Relaxed structures from a DFT study of the Σ37 (610)[001] symmetric tilt grain boundary in CsCl-type RuAl

They can include metastable forms and reference structures, such as a clean host or a free molecule. Learned potentials proposed many of the starting structures, and made any amorphous part.

One form of the boundary (62 Al and 62 Ru atoms), relaxed in r2SCAN:
124
Lattice="2.983 0 0 0 18.1451 0 0 0 30.8204" pbc="T T T"
Al 0 4.636 0.147
Ru 1.492 12.262 0.335
Al 0 1.719 0.624
Ru 1.492 9.333 0.819
Al 0 16.957 1.038
Ru 1.492 6.342 1.352
Al 0 13.971 1.547
Ru 1.492 3.409 1.901
Al 0 11.006 2.067
Ru 1.492 0.516 2.343
Al 0 8.115 2.496
Ru 1.492 15.753 2.698
Al 0 5.076 3.108
Ru 1.492 12.708 3.307
Al 0 2.17 3.64
Ru 1.492 9.768 3.812
Al 0 17.52 4.035
Ru 1.492 6.894 4.177
Al 0 14.58 4.314
Ru 1.492 3.798 4.985
Al 0 11.282 5.138
Ru 1.492 1.042 5.51
Al 0 8.588 5.558
Ru 1.492 16.216 5.593
Al 0 5.65 5.747
Ru 1.492 13.166 5.908
Al 0 2.629 7.075
Ru 1.492 7.194 7.075
Ru 1.492 10.245 7.075
Al 0 14.934 7.075
Al 0 17.768 7.075
Ru 1.492 13.166 8.242
Al 0 5.65 8.403
Ru 1.492 1.042 8.64
Al 0 8.588 8.592
Ru 1.492 16.216 8.557
Al 0 11.282 9.012
Ru 1.492 3.798 9.165
Al 0 14.58 9.836
Ru 1.492 6.894 9.973
Al 0 17.52 10.115
Ru 1.492 9.768 10.338
Al 0 2.17 10.509
Ru 1.492 12.708 10.843
Al 0 5.076 11.042
Ru 1.492 15.753 11.452
Al 0 8.115 11.653
Ru 1.492 0.516 11.807
Al 0 11.006 12.083
Ru 1.492 3.409 12.248
Al 0 13.971 12.602
Ru 1.492 6.342 12.798
Al 0 16.957 13.111
Ru 1.492 9.333 13.331
Al 0 1.719 13.526
Ru 1.492 12.262 13.814
Al 0 4.636 14.002
Ru 1.492 15.198 14.332
Al 0 7.59 14.511
Ru 1.492 0 14.78
Al 0 10.555 15.049
Ru 1.492 2.947 15.228
Al 0 13.509 15.558
Ru 1.492 5.883 15.745
Al 0 16.426 16.034
Ru 1.492 8.812 16.229
Al 0 1.188 16.449
Ru 1.492 11.803 16.762
Al 0 4.174 16.958
Ru 1.492 14.736 17.312
Al 0 7.139 17.477
Ru 1.492 17.629 17.753
Al 0 10.03 17.907
Ru 1.492 2.392 18.108
Al 0 13.07 18.518
Ru 1.492 5.437 18.717
Al 0 15.975 19.05
Ru 1.492 8.377 19.222
Al 0 0.625 19.445
Ru 1.492 11.251 19.587
Al 0 3.565 19.724
Ru 1.492 14.347 20.395
Al 0 6.863 20.548
Ru 1.492 17.103 20.92
Ru 1.492 1.929 21.003
Al 0 9.557 20.968
Al 0 12.495 21.157
Ru 1.492 4.979 21.318
Al 0 0.377 22.485
Al 0 3.211 22.485
Ru 1.492 7.9 22.485
Ru 1.492 10.951 22.485
Al 0 15.516 22.485
Ru 1.492 4.979 23.652
Al 0 12.495 23.813
Ru 1.492 1.929 23.967
Al 0 9.557 24.002
Ru 1.492 17.103 24.05
Al 0 6.863 24.422
Ru 1.492 14.347 24.575
Al 0 3.565 25.246
Ru 1.492 11.251 25.383
Al 0 0.625 25.525
Ru 1.492 8.377 25.748
Al 0 15.975 25.92
Ru 1.492 5.437 26.253
Al 0 13.07 26.452
Ru 1.492 2.392 26.862
Al 0 10.03 27.064
Ru 1.492 17.629 27.217
Al 0 7.139 27.493
Ru 1.492 14.736 27.659
Al 0 4.174 28.013
Ru 1.492 11.803 28.208
Al 0 1.188 28.522
Ru 1.492 8.812 28.741
Al 0 16.426 28.936
Ru 1.492 5.883 29.225
Al 0 13.509 29.413
Ru 1.492 2.947 29.742
Al 0 10.555 29.921
Ru 1.492 0 30.19
Al 0 7.59 30.459
Ru 1.492 15.198 30.639

One form of the boundary (60 Al and 60 Ru atoms), relaxed in r2SCAN:
120
Lattice="2.983 0 0 0 18.1451 0 0 0 29.7928" pbc="T T T"
Al 0 4.636 0.058
Al 0 1.72 0.541
Ru 1.492 12.299 0.452
Ru 1.492 9.349 0.815
Al 0 16.883 1.172
Ru 1.492 6.356 1.278
Al 0 13.962 1.747
Ru 1.492 3.393 1.769
Al 0 11.059 2.104
Ru 1.492 0.487 2.292
Al 0 8.198 2.46
Al 0 5.036 2.959
Ru 1.492 15.657 3.008
Al 0 2.191 3.492
Ru 1.492 12.706 3.504
Ru 1.492 9.885 3.811
Ru 1.492 6.876 3.999
Al 0 17.541 4.022
Ru 1.492 3.809 4.839
Al 0 14.232 4.867
Ru 1.492 1.064 5.306
Al 0 8.564 5.342
Al 0 11.506 5.314
Al 0 5.637 5.537
Ru 1.492 16.135 5.661
Al 0 2.677 6.836
Ru 1.492 7.156 6.836
Ru 1.492 10.092 6.836
Ru 1.492 13.156 6.836
Al 0 17.935 6.836
Ru 1.492 16.135 8.011
Al 0 5.637 8.136
Al 0 8.564 8.331
Ru 1.492 1.064 8.366
Al 0 11.506 8.358
Ru 1.492 3.809 8.834
Al 0 14.232 8.806
Ru 1.492 6.876 9.674
Al 0 17.541 9.651
Ru 1.492 9.885 9.861
Al 0 2.191 10.181
Ru 1.492 12.706 10.169
Al 0 5.036 10.714
Ru 1.492 15.657 10.665
Al 0 8.198 11.213
Ru 1.492 0.487 11.381
Al 0 11.059 11.569
Ru 1.492 3.393 11.903
Al 0 13.962 11.926
Ru 1.492 6.356 12.395
Al 0 16.883 12.501
Ru 1.492 9.349 12.858
Al 0 1.72 13.132
Ru 1.492 12.299 13.221
Al 0 4.636 13.615
Ru 1.492 15.19 13.695
Al 0 7.561 14.066
Ru 1.492 0 14.284
Al 0 10.584 14.503
Ru 1.492 2.955 14.874
Al 0 13.509 14.954
Ru 1.492 5.846 15.348
Al 0 16.425 15.437
Ru 1.492 8.796 15.711
Al 0 1.262 16.068
Ru 1.492 11.789 16.174
Al 0 4.183 16.643
Ru 1.492 14.752 16.666
Al 0 7.086 17
Ru 1.492 17.658 17.188
Al 0 9.947 17.356
Ru 1.492 2.488 17.904
Al 0 13.109 17.855
Ru 1.492 5.439 18.4
Al 0 15.954 18.388
Ru 1.492 8.26 18.708
Al 0 0.604 18.918
Ru 1.492 11.269 18.895
Ru 1.492 14.336 19.735
Al 0 3.913 19.763
Al 0 6.639 20.211
Al 0 9.581 20.238
Ru 1.492 17.081 20.203
Al 0 12.508 20.433
Ru 1.492 2.01 20.558
Al 0 0.21 21.733
Ru 1.492 4.989 21.733
Ru 1.492 8.053 21.733
Ru 1.492 10.989 21.733
Al 0 15.468 21.733
Ru 1.492 2.01 22.908
Al 0 12.508 23.032
Al 0 9.581 23.227
Al 0 6.639 23.255
Ru 1.492 17.081 23.263
Al 0 3.913 23.702
Ru 1.492 14.336 23.73
Al 0 0.604 24.547
Ru 1.492 11.269 24.57
Ru 1.492 8.26 24.758
Ru 1.492 5.439 25.065
Al 0 15.954 25.077
Ru 1.492 2.488 25.561
Al 0 13.109 25.61
Al 0 9.947 26.109
Ru 1.492 17.658 26.277
Al 0 7.086 26.465
Al 0 4.183 26.822
Ru 1.492 14.752 26.8
Ru 1.492 11.789 27.291
Al 0 1.262 27.397
Ru 1.492 8.796 27.754
Al 0 16.425 28.028
Ru 1.492 5.846 28.117
Al 0 13.509 28.511
Ru 1.492 2.955 28.591
Al 0 10.584 28.962
Ru 1.492 0 29.181
Al 0 7.561 29.399
Ru 1.492 15.19 29.771

One form of the boundary (122 Al and 122 Ru atoms), relaxed in r2SCAN:
244
Lattice="5.9661 0 0 0 18.1451 0 0 0 30.3892" pbc="T T T"
Al 0 4.481 0.07
Al 2.983 4.481 0.069
Ru 1.492 12.109 0.302
Ru 4.474 12.109 0.302
Al 0 1.541 0.62
Al 2.983 1.538 0.623
Ru 1.492 9.165 0.734
Ru 4.474 9.165 0.734
Al 0 16.719 1.126
Al 2.983 16.723 1.126
Ru 1.494 6.176 1.256
Ru 4.472 6.176 1.256
Al 0 13.803 1.577
Al 2.983 13.799 1.583
Ru 1.491 3.248 1.837
Ru 4.475 3.248 1.837
Al 0 10.87 1.989
Al 2.983 10.867 1.989
Ru 1.49 0.324 2.345
Ru 4.477 0.324 2.345
Al 0 7.936 2.396
Al 2.983 7.941 2.401
Ru 1.494 15.523 2.839
Ru 4.472 15.523 2.839
Al 0 4.922 3.02
Al 2.983 4.92 3.024
Ru 1.492 12.543 3.29
Ru 4.474 12.543 3.29
Al 0 2.02 3.572
Al 2.983 2.02 3.567
Ru 1.485 9.609 3.678
Ru 4.481 9.609 3.678
Ru 1.49 6.729 4.083
Ru 4.476 6.729 4.083
Al 0 17.335 4.062
Al 2.983 17.336 4.058
Al 0 14.186 4.49
Al 2.983 14.206 4.483
Ru 1.491 3.668 4.896
Ru 4.475 3.668 4.896
Al 0 11.241 4.925
Al 2.983 11.204 4.897
Ru 1.495 0.907 5.409
Ru 4.471 0.907 5.409
Al 0 8.493 5.388
Al 2.983 8.486 5.38
Al 0 5.505 5.676
Al 2.983 5.506 5.674
Ru 1.453 15.958 5.657
Ru 4.514 15.958 5.657
Ru 1.539 12.806 6.307
Ru 4.427 12.806 6.307
Ru 1.487 10.19 6.837
Ru 4.479 10.19 6.837
Al 0 2.594 6.919
Al 2.983 2.59 6.929
Ru 1.491 7.161 6.917
Ru 4.475 7.161 6.917
Al 0 17.719 6.964
Al 2.983 17.705 6.956
Al 2.983 14.673 7.15
Ru 0 14.464 7.259
Al 0 5.749 8.291
Al 2.983 5.749 8.29
Al 0 8.662 8.391
Al 2.983 8.674 8.376
Ru 1.506 16.253 8.442
Ru 4.46 16.253 8.442
Ru 1.486 1.072 8.484
Ru 4.48 1.072 8.484
Al 0 11.672 8.514
Al 2.983 11.666 8.492
Ru 1.492 3.897 8.947
Ru 4.474 3.897 8.947
Al 0 14.712 9.734
Ru 1.493 7.026 9.797
Ru 4.473 7.026 9.797
Al 2.983 14.713 9.766
Ru 1.492 10.039 9.934
Ru 4.474 10.039 9.934
Al 0 17.639 9.961
Al 2.983 17.657 9.98
Al 0 2.296 10.29
Al 2.983 2.293 10.289
Ru 1.484 12.869 10.458
Ru 4.482 12.869 10.458
Al 0 5.178 10.856
Al 2.983 5.175 10.854
Al 0 8.375 11.337
Al 2.983 8.377 11.336
Ru 1.49 15.93 11.302
Ru 4.476 15.93 11.302
Ru 1.486 0.682 11.637
Ru 4.48 0.682 11.637
Al 2.983 11.203 11.745
Al 0 11.191 11.751
Ru 1.492 3.541 12.048
Ru 4.475 3.541 12.048
Al 0 14.103 12.356
Al 2.983 14.099 12.357
Ru 1.492 6.531 12.538
Ru 4.474 6.531 12.538
Ru 1.493 9.515 13.021
Ru 4.473 9.515 13.021
Al 0 17.161 12.957
Al 2.983 17.168 12.954
Al 0 1.892 13.363
Al 2.983 1.889 13.359
Ru 1.49 12.416 13.505
Ru 4.476 12.416 13.505
Al 0 4.806 13.765
Al 2.983 4.806 13.764
Ru 1.493 15.375 14.096
Ru 4.473 15.375 14.096
Al 0 7.76 14.236
Al 2.983 7.758 14.238
Ru 1.491 0.203 14.628
Ru 4.475 0.203 14.628
Al 0 10.724 14.745
Al 2.983 10.724 14.742
Ru 1.493 3.132 15.049
Ru 4.473 3.132 15.049
Al 0 13.664 15.264
Al 2.983 13.664 15.264
Ru 1.492 6.036 15.496
Ru 4.474 6.036 15.496
Al 0 16.604 15.815
Al 2.983 16.607 15.817
Ru 1.492 8.98 15.929
Ru 4.474 8.98 15.929
Al 0 1.426 16.321
Al 2.983 1.422 16.32
Ru 1.494 11.969 16.451
Ru 4.472 11.969 16.451
Al 0 4.342 16.772
Al 2.983 4.346 16.778
Ru 1.491 14.897 17.031
Ru 4.475 14.897 17.031
Al 0 7.275 17.183
Al 2.983 7.279 17.184
Ru 1.49 17.821 17.54
Ru 4.477 17.821 17.54
Al 0 10.209 17.59
Al 2.983 10.204 17.596
Ru 1.494 2.622 18.033
Ru 4.472 2.622 18.033
Al 0 13.223 18.215
Al 2.983 13.225 18.219
Ru 1.492 5.602 18.484
Ru 4.474 5.602 18.484
Al 0 16.125 18.767
Al 2.983 16.125 18.762
Ru 1.485 8.536 18.872
Ru 4.481 8.536 18.872
Al 0 0.81 19.257
Al 2.983 0.809 19.252
Ru 1.49 11.416 19.278
Ru 4.476 11.416 19.278
Al 2.983 3.939 19.677
Al 0 3.959 19.685
Al 0 6.904 20.12
Al 2.983 6.941 20.091
Ru 1.491 14.477 20.091
Ru 4.475 14.477 20.091
Al 0 9.652 20.583
Al 2.983 9.659 20.575
Ru 1.495 17.238 20.603
Ru 4.471 17.238 20.603
Ru 1.453 2.187 20.852
Ru 4.514 2.187 20.852
Al 0 12.64 20.871
Al 2.983 12.639 20.869
Ru 1.539 5.339 21.501
Ru 4.427 5.339 21.501
Ru 1.487 7.956 22.032
Ru 4.479 7.956 22.032
Ru 1.491 10.984 22.112
Ru 4.475 10.984 22.112
Al 0 15.551 22.114
Al 2.983 15.555 22.124
Al 0 0.426 22.159
Al 2.983 0.44 22.151
Al 2.983 3.472 22.345
Ru 0 3.681 22.453
Al 0 12.396 23.486
Al 2.983 12.396 23.485
Ru 1.506 1.892 23.637
Ru 4.46 1.892 23.637
Al 0 9.483 23.585
Al 2.983 9.471 23.571
Al 0 6.473 23.708
Al 2.983 6.479 23.686
Ru 1.486 17.073 23.678
Ru 4.48 17.073 23.678
Ru 1.492 14.249 24.141
Ru 4.474 14.249 24.141
Al 0 3.433 24.928
Al 2.983 3.432 24.961
Ru 1.493 11.119 24.992
Ru 4.473 11.119 24.992
Ru 1.492 8.107 25.128
Ru 4.474 8.107 25.128
Al 0 0.506 25.156
Al 2.983 0.488 25.175
Al 0 15.849 25.485
Al 2.983 15.852 25.484
Ru 1.484 5.276 25.652
Ru 4.482 5.276 25.652
Al 2.983 12.97 26.048
Al 0 12.967 26.051
Ru 1.49 2.215 26.497
Ru 4.476 2.215 26.497
Al 0 9.77 26.532
Al 2.983 9.768 26.53
Ru 1.486 17.463 26.831
Ru 4.48 17.463 26.831
Al 2.983 6.942 26.939
Al 0 6.954 26.945
Ru 1.492 14.604 27.242
Ru 4.475 14.604 27.242
Al 0 4.042 27.55
Al 2.983 4.046 27.551
Ru 1.492 11.615 27.732
Ru 4.474 11.615 27.732
Al 2.983 0.977 28.148
Al 0 0.984 28.151
Ru 1.493 8.631 28.216
Ru 4.473 8.631 28.216
Al 0 16.253 28.558
Al 2.983 16.257 28.553
Ru 1.49 5.729 28.699
Ru 4.476 5.729 28.699
Al 0 13.339 28.959
Al 2.983 13.34 28.959
Ru 1.493 2.77 29.291
Ru 4.473 2.77 29.291
Al 0 10.385 29.431
Al 2.983 10.387 29.432
Ru 1.491 17.942 29.823
Ru 4.475 17.942 29.823
Al 0 7.421 29.939
Al 2.983 7.421 29.937
Ru 1.493 15.013 30.244
Ru 4.473 15.013 30.244

One form of the boundary (60 Al and 60 Ru atoms), relaxed in r2SCAN:
120
Lattice="2.983 0 0 0 18.1451 0 0 0 29.8402" pbc="T T T"
Al 0 3.429 0.084
Ru 1.492 11.105 0.421
Al 0 0.547 0.531
Ru 1.492 8.165 0.758
Al 0 15.677 1.172
Ru 1.492 5.119 1.353
Ru 1.492 2.205 1.831
Al 0 12.759 1.76
Al 0 9.913 2.073
Ru 1.492 17.493 2.25
Al 0 6.99 2.374
Ru 1.492 14.433 3.045
Al 0 3.715 3.167
Ru 1.492 11.533 3.538
Al 0 1.05 3.584
Ru 1.492 8.628 3.658
Al 0 16.26 3.819
Ru 1.492 5.58 3.963
Al 0 13.106 4.93
Ru 1.492 2.654 5.108
Al 0 7.338 5.13
Al 0 10.189 5.176
Ru 1.492 17.814 5.161
Ru 1.492 5.561 6.296
Ru 0 15.993 6.335
Al 0 1.058 6.635
Ru 1.492 8.605 6.617
Ru 1.492 11.678 6.747
Al 0 3.692 7.084
Al 1.492 14.172 7.198
Al 0 6.96 7.894
Ru 1.492 17.413 7.894
Al 0 9.875 8.169
Ru 1.492 2.148 8.404
Al 0 12.523 8.716
Ru 1.492 5.075 8.9
Al 0 15.701 9.123
Ru 1.492 8.109 9.521
Al 0 0.509 9.699
Ru 1.492 10.948 9.922
Al 0 3.384 10.151
Ru 1.492 13.946 10.208
Al 0 6.312 10.652
Ru 1.492 16.905 10.823
Al 0 9.274 11.219
Ru 1.492 1.714 11.406
Al 0 12.266 11.57
Ru 1.492 4.613 11.892
Al 0 15.159 12.007
Ru 1.492 7.514 12.383
Al 0 18.123 12.58
Ru 1.492 10.543 12.845
Al 0 2.942 13.152
Ru 1.492 13.475 13.285
Al 0 5.815 13.631
Ru 1.492 16.387 13.749
Al 0 8.745 14.037
Ru 1.492 1.218 14.324
Al 0 11.782 14.534
Ru 1.492 4.154 14.914
Al 0 14.716 15.004
Ru 1.492 7.04 15.341
Al 0 17.598 15.451
Ru 1.492 9.98 15.678
Al 0 2.468 16.092
Ru 1.492 13.026 16.273
Al 0 5.386 16.68
Ru 1.492 15.94 16.751
Al 0 8.232 16.993
Ru 1.492 0.653 17.17
Al 0 11.155 17.294
Ru 1.492 3.712 17.966
Al 0 14.43 18.087
Ru 1.492 6.612 18.458
Al 0 17.095 18.504
Ru 1.492 9.517 18.578
Al 0 1.885 18.739
Ru 1.492 12.565 18.883
Al 0 5.039 19.851
Ru 1.492 15.491 20.028
Ru 1.492 0.331 20.081
Al 0 7.956 20.097
Al 0 10.807 20.051
Ru 1.492 12.584 21.216
Ru 0 2.153 21.255
Ru 1.492 9.54 21.537
Al 0 17.087 21.555
Ru 1.492 6.467 21.667
Al 0 14.453 22.004
Al 1.492 3.973 22.118
Ru 1.492 0.732 22.814
Al 0 11.185 22.814
Al 0 8.27 23.089
Ru 1.492 15.997 23.324
Al 0 5.622 23.636
Ru 1.492 13.07 23.82
Al 0 2.444 24.043
Ru 1.492 10.036 24.441
Al 0 17.636 24.619
Ru 1.492 7.197 24.842
Ru 1.492 4.199 25.128
Al 0 14.761 25.071
Al 0 11.833 25.572
Ru 1.492 1.24 25.743
Al 0 8.871 26.14
Ru 1.492 16.431 26.326
Al 0 5.879 26.49
Ru 1.492 13.532 26.812
Al 0 2.986 26.927
Ru 1.492 10.631 27.303
Al 0 0.022 27.5
Ru 1.492 7.602 27.765
Al 0 15.203 28.072
Ru 1.492 4.67 28.205
Al 0 12.33 28.551
Ru 1.492 1.758 28.669
Al 0 9.4 28.957
Ru 1.492 16.927 29.244
Al 0 6.363 29.455
Ru 1.492 13.991 29.835

The cleaved cell (60 Al and 60 Ru atoms, net moment 3.6 μB), relaxed in r2SCAN:
120
Lattice="2.983 0 0 0 18.1451 0 0 0 42.7928" pbc="T T F"
Al 0 5.319 6.897
Ru 1.492 16.507 7.089
Al 0 8.423 7.314
Ru 1.492 0.95 7.557
Al 0 11.49 7.806
Ru 1.492 3.616 7.909
Al 0 14.627 8.17
Ru 1.492 6.732 8.283
Ru 1.492 9.765 8.735
Al 0 17.466 8.869
Ru 1.492 12.82 9.212
Al 0 2.143 9.33
Al 0 5.051 9.63
Ru 1.492 15.724 9.906
Al 0 8.022 10.057
Ru 1.492 0.498 10.51
Al 0 11.029 10.515
Ru 1.492 3.423 10.929
Al 0 13.966 11.045
Ru 1.492 6.328 11.299
Ru 1.492 9.29 11.734
Al 0 16.911 11.678
Al 0 1.76 12.209
Ru 1.492 12.242 12.234
Al 0 4.663 12.613
Ru 1.492 15.179 12.793
Al 0 7.548 12.977
Ru 1.492 0.033 13.376
Al 0 10.508 13.438
Ru 1.492 2.983 13.911
Al 0 13.48 13.98
Ru 1.492 5.867 14.321
Al 0 16.424 14.509
Ru 1.492 8.767 14.658
Al 0 1.283 15.126
Ru 1.492 11.746 15.146
Al 0 4.211 15.648
Ru 1.492 14.735 15.721
Al 0 7.086 15.988
Ru 1.492 17.652 16.244
Al 0 9.923 16.315
Ru 1.492 2.51 16.93
Al 0 13.074 16.853
Ru 1.492 5.449 17.395
Al 0 15.932 17.445
Ru 1.492 8.266 17.692
Al 0 0.615 17.95
Ru 1.492 11.235 17.874
Al 0 3.928 18.766
Ru 1.492 14.302 18.795
Al 0 6.652 19.204
Al 0 9.568 19.243
Ru 1.492 17.087 19.23
Al 0 12.461 19.412
Ru 1.492 2.028 19.573
Al 0 0.227 20.747
Ru 1.492 4.991 20.747
Ru 1.492 8.046 20.742
Ru 1.492 10.992 20.734
Al 0 15.486 20.759
Ru 1.492 2.026 21.921
Al 0 12.504 22.028
Al 0 9.572 22.229
Al 0 6.648 22.281
Ru 1.492 17.112 22.275
Al 0 3.92 22.731
Ru 1.492 14.329 22.711
Al 0 0.64 23.558
Ru 1.492 11.26 23.571
Ru 1.492 8.262 23.777
Ru 1.492 5.442 24.096
Al 0 15.969 24.053
Ru 1.492 2.522 24.589
Al 0 13.111 24.602
Al 0 9.937 25.128
Ru 1.492 17.684 25.271
Al 0 7.074 25.493
Ru 1.492 14.768 25.766
Al 0 4.195 25.871
Ru 1.492 11.778 26.284
Al 0 1.3 26.4
Ru 1.492 8.768 26.776
Al 0 16.467 26.993
Ru 1.492 5.845 27.171
Al 0 13.533 27.475
Ru 1.492 2.972 27.649
Al 0 10.53 27.971
Ru 1.492 0.065 28.166
Al 0 7.538 28.463
Ru 1.492 15.24 28.7
Al 0 4.646 28.931
Ru 1.492 12.276 29.174
Al 0 1.744 29.414
Ru 1.492 9.301 29.66
Al 0 16.978 29.885
Ru 1.492 6.341 30.171
Al 0 13.986 30.378
Ru 1.492 3.421 30.661
Al 0 11.034 30.84
Ru 1.492 0.508 31.155
Al 0 8.08 31.343
Ru 1.492 15.721 31.588
Al 0 5.114 31.895
Ru 1.492 12.728 32.1
Al 0 2.207 32.398
Ru 1.492 9.844 32.557
Al 0 17.376 32.844
Ru 1.492 6.863 33.066
Al 0 14.434 33.169
Ru 1.492 3.956 33.716
Al 0 11.529 33.821
Al 0 8.591 34.117
Ru 1.492 0.91 34.18
Ru 1.492 15.932 34.593
Al 0 5.741 34.783
Ru 1.492 13.358 34.95
Al 0 2.624 35.128
Ru 1.492 10.143 35.467
Al 0 17.662 35.577
Ru 1.492 7.625 35.895

The cleaved cell (60 Al and 60 Ru atoms, net moment 0.8 μB), relaxed in r2SCAN:
120
Lattice="2.983 0 0 0 18.1451 0 0 0 42.7928" pbc="T T F"
Ru 1.492 7.01 6.508
Al 0 5.153 7.418
Al 0 8.616 7.84
Ru 1.492 16.51 7.821
Ru 1.492 0.953 8.289
Al 0 11.512 8.544
Ru 1.492 3.585 8.656
Ru 1.492 6.752 8.949
Al 0 14.631 8.901
Ru 1.492 9.776 9.464
Al 0 17.468 9.6
Ru 1.492 12.829 9.952
Al 0 2.124 10.077
Al 0 5.058 10.307
Ru 1.492 15.727 10.636
Al 0 8.037 10.74
Al 0 11.037 11.247
Ru 1.492 0.494 11.251
Ru 1.492 3.439 11.647
Al 0 13.971 11.78
Ru 1.492 6.337 11.974
Ru 1.492 9.286 12.447
Al 0 16.908 12.41
Al 0 1.771 12.936
Ru 1.492 12.244 12.965
Al 0 4.679 13.327
Ru 1.492 15.181 13.525
Al 0 7.545 13.684
Ru 1.492 0.039 14.102
Al 0 10.505 14.158
Ru 1.492 2.995 14.629
Al 0 13.481 14.71
Ru 1.492 5.874 15.038
Al 0 16.427 15.236
Ru 1.492 8.763 15.374
Al 0 1.291 15.847
Ru 1.492 11.745 15.87
Al 0 4.219 16.366
Ru 1.492 14.737 16.448
Al 0 7.088 16.709
Al 0 9.921 17.034
Ru 1.492 17.656 16.965
Ru 1.492 2.517 17.648
Al 0 13.076 17.577
Ru 1.492 5.449 18.119
Al 0 15.936 18.169
Ru 1.492 8.27 18.412
Ru 1.492 11.235 18.596
Al 0 0.62 18.666
Al 0 3.931 19.491
Ru 1.492 14.305 19.517
Al 0 6.655 19.923
Al 0 9.566 19.966
Ru 1.492 17.095 19.95
Al 0 12.463 20.135
Ru 1.492 2.03 20.287
Al 0 0.237 21.467
Ru 1.492 4.993 21.471
Ru 1.492 8.044 21.464
Ru 1.492 10.99 21.456
Al 0 15.493 21.477
Ru 1.492 2.039 22.637
Al 0 12.501 22.75
Al 0 6.648 23.006
Al 0 9.569 22.952
Ru 1.492 17.12 22.992
Ru 1.492 14.33 23.422
Al 0 3.923 23.466
Al 0 0.656 24.272
Ru 1.492 11.257 24.292
Ru 1.492 8.26 24.504
Ru 1.492 5.448 24.833
Al 0 15.974 24.764
Ru 1.492 2.531 25.32
Al 0 13.11 25.318
Al 0 9.932 25.852
Ru 1.492 17.695 25.979
Al 0 7.075 26.228
Ru 1.492 14.771 26.471
Al 0 4.203 26.606
Ru 1.492 11.771 27.003
Al 0 1.306 27.12
Ru 1.492 8.767 27.506
Al 0 16.485 27.69
Ru 1.492 5.851 27.914
Al 0 13.532 28.178
Ru 1.492 2.976 28.382
Al 0 10.515 28.7
Ru 1.492 0.075 28.884
Al 0 7.539 29.204
Ru 1.492 15.253 29.38
Al 0 4.656 29.672
Ru 1.492 12.27 29.878
Al 0 1.756 30.146
Ru 1.492 9.283 30.401
Al 0 16.97 30.591
Ru 1.492 6.354 30.922
Al 0 14.023 31.043
Ru 1.492 3.438 31.399
Al 0 11.01 31.553
Ru 1.492 0.495 31.865
Al 0 8.072 32.135
Ru 1.492 15.718 32.295
Al 0 5.158 32.642
Ru 1.492 12.766 32.722
Al 0 2.176 33.1
Ru 1.492 9.831 33.301
Al 0 17.354 33.558
Al 0 14.423 33.891
Ru 1.492 6.936 33.957
Al 0 11.578 34.346
Ru 1.492 3.899 34.417
Ru 1.492 0.884 34.891
Al 0 8.729 35.032
Ru 1.492 15.91 35.298
Al 0 5.614 35.365
Ru 1.492 13.221 35.656
Al 0 2.575 35.851
Ru 1.492 10.617 36.112
Al 0 17.623 36.285
